Relaxed structures: Pnma BaH2(100) on R-3m NaErS2(10-14)

2 cells of BaH2(100) on 2 of NaErS2(10-14), with [001] along [1-210]; the film is strained by +0.0% and −3.6% in the plane and +1.0% along its normal. The learned potential PET-MAD placed the film on the substrate, for up to three pairs of terminations. DFT then relaxed up to 6 Å on each side of the interface, with the rest of the substrate held and the rest of the film rigid, and the same atoms of each slab alone.

The interface (24 Ba, 14 Er, 48 H, 14 Na and 28 S atoms), relaxed in r2SCAN+rVV10:
128
Lattice="7.828 0 0 0 7.9543 0 0 0 51.84" pbc="T T F"
S 1.96 6.401 6.737
S 5.874 6.401 6.737
S 1.958 2.152 6.944
S 5.872 2.152 6.944
Na 0.003 4.329 6.864
Na 3.917 4.329 6.864
Er 0.001 0.222 7.031
Er 3.915 0.222 7.031
S 0 0.381 9.677
S 3.914 0.381 9.677
Er 1.957 2.307 9.677
Er 5.871 2.307 9.677
Na 1.956 6.241 9.669
Na 5.87 6.241 9.669
S -0.001 4.182 9.769
S 3.913 4.182 9.769
S 1.957 2.354 12.445
S 5.871 2.354 12.445
Na 0 0.251 12.524
Na 3.914 0.251 12.524
Er 0 4.228 12.524
Er 3.914 4.228 12.524
S 1.957 6.102 12.603
S 5.871 6.102 12.603
S 0 4.28 15.234
S 3.914 4.28 15.234
Na 1.957 2.177 15.313
Na 5.871 2.177 15.313
Er 1.957 6.154 15.313
Er 5.871 6.154 15.313
S 0 0.073 15.392
S 3.914 0.073 15.392
S 1.957 6.206 18.023
S 5.871 6.206 18.023
Er 0 0.125 18.102
Er 3.914 0.125 18.102
Na 0 4.103 18.102
Na 3.914 4.103 18.102
S 1.957 1.999 18.182
S 5.871 1.999 18.182
S 0.004 0.188 20.82
S 3.911 0.188 20.823
Er 1.959 2.043 20.931
Er 5.87 2.066 20.889
S 0.025 3.926 20.93
S 3.89 3.927 20.938
Na 5.869 6.036 20.857
Na 1.96 6.054 20.942
S 5.87 2.168 23.562
Er 3.938 4.077 23.622
Er 7.809 4.082 23.612
S 5.868 5.875 23.617
Na 3.988 0.007 23.727
Na 7.759 0.005 23.686
S 1.959 2.164 23.745
S 1.962 5.841 24.114
H 7.472 3.945 25.724
H 4.273 3.942 25.768
H 7.376 0.044 25.871
H 4.333 0.048 26
Ba 5.914 1.99 26.748
Ba 5.912 6.013 26.743
Ba 1.91 0.003 26.886
Ba 1.941 3.992 26.987
H 0.526 2.011 27.658
H 0.52 5.968 27.67
H 3.551 2.04 28.287
H 3.552 5.95 28.278
H 6.313 0.024 28.802
H 6.324 3.997 28.772
H 1.579 0.018 29.512
H 1.579 4.004 29.572
Ba 0.092 2.005 30.222
Ba 0.088 5.994 30.227
Ba 4.008 0.02 30.337
Ba 4.017 3.997 30.362
H 5.48 2.003 31.032
H 5.48 5.98 31.032
H 2.416 2.013 31.765
H 2.416 5.99 31.765
H 7.453 0.034 32.219
H 7.453 4.011 32.219
H 4.391 0.035 32.952
H 4.391 4.012 32.952
Ba 5.859 2.023 33.628
Ba 5.859 6 33.628
Ba 1.946 0.036 33.758
Ba 1.946 4.013 33.758
H 0.479 2.026 34.434
H 0.479 6.003 34.434
H 3.539 2.021 35.169
H 3.539 5.998 35.169
H 6.332 0.018 35.623
H 6.332 3.995 35.623
H 1.567 0.017 36.357
H 1.567 3.994 36.357
Ba 0.1 2.005 37.032
Ba 0.1 5.982 37.032
Ba 4.015 0.017 37.166
Ba 4.015 3.994 37.166
H 5.48 2.003 37.844
H 5.48 5.98 37.844
H 2.416 2.013 38.577
H 2.416 5.99 38.577
H 7.453 0.034 39.031
H 7.453 4.011 39.031
H 4.391 0.035 39.764
H 4.391 4.012 39.764
Ba 5.85 2.018 40.472
Ba 5.85 5.995 40.472
Ba 1.959 0.028 40.567
Ba 1.959 4.005 40.567
H 0.469 2.016 41.246
H 0.469 5.993 41.246
H 3.536 2.018 41.995
H 3.536 5.995 41.995
H 6.347 0.03 42.514
H 6.347 4.007 42.514
H 1.497 0.03 43.124
H 1.497 4.007 43.124
Ba 0.116 2.016 43.821
Ba 0.116 5.993 43.821
Ba 3.934 0.025 44.138
Ba 3.934 4.002 44.138
H 5.555 2.011 44.822
H 5.555 5.988 44.822
H 2.413 2.018 45.074
H 2.413 5.995 45.074

The strained slab of Pnma BaH2(100) alone (24 Ba and 48 H atoms), relaxed in r2SCAN+rVV10:
72
Lattice="7.828 0 0 0 7.9543 0 0 0 33.6" pbc="T T F"
H 7.452 0.037 7.115
H 7.459 4.014 7.118
H 4.313 0.033 7.369
H 4.317 4.01 7.386
Ba 5.938 2.023 8.059
Ba 5.939 6 8.056
Ba 1.927 0.033 8.373
Ba 1.928 4.009 8.38
H 0.542 2.019 9.074
H 0.543 6.001 9.073
H 3.528 2.019 9.682
H 3.528 5.999 9.679
H 6.325 0.028 10.209
H 6.33 4.007 10.213
H 1.572 0.037 10.951
H 1.573 4.013 10.957
Ba 0.084 2.022 11.635
Ba 0.083 6.003 11.633
Ba 4.02 0.032 11.736
Ba 4.021 4.01 11.739
H 5.478 2.013 12.443
H 5.478 5.99 12.443
H 2.414 2.022 13.176
H 2.414 6 13.176
H 7.451 0.043 13.63
H 7.451 4.021 13.63
H 4.389 0.045 14.363
H 4.389 4.022 14.363
Ba 5.857 2.032 15.039
Ba 5.857 6.01 15.039
Ba 1.944 0.045 15.169
Ba 1.944 4.022 15.169
H 0.477 2.035 15.846
H 0.477 6.012 15.846
H 3.537 2.03 16.58
H 3.537 6.008 16.58
H 6.33 0.028 17.034
H 6.33 4.005 17.034
H 1.565 0.027 17.768
H 1.565 4.004 17.768
Ba 0.098 2.015 18.443
Ba 0.098 5.992 18.443
Ba 4.013 0.026 18.577
Ba 4.013 4.004 18.577
H 5.478 2.013 19.255
H 5.478 5.99 19.255
H 2.414 2.022 19.988
H 2.414 6 19.988
H 7.451 0.043 20.442
H 7.451 4.021 20.442
H 4.389 0.045 21.175
H 4.389 4.022 21.175
Ba 5.848 2.027 21.884
Ba 5.848 6.005 21.884
Ba 1.957 0.037 21.978
Ba 1.957 4.014 21.978
H 0.467 2.026 22.657
H 0.467 6.003 22.657
H 3.534 2.028 23.406
H 3.534 6.005 23.406
H 6.345 0.039 23.925
H 6.345 4.017 23.925
H 1.495 0.04 24.535
H 1.495 4.017 24.535
Ba 0.114 2.026 25.232
Ba 0.114 6.003 25.232
Ba 3.932 0.035 25.549
Ba 3.932 4.012 25.549
H 5.553 2.021 26.233
H 5.553 5.998 26.233
H 2.411 2.027 26.485
H 2.411 6.005 26.485
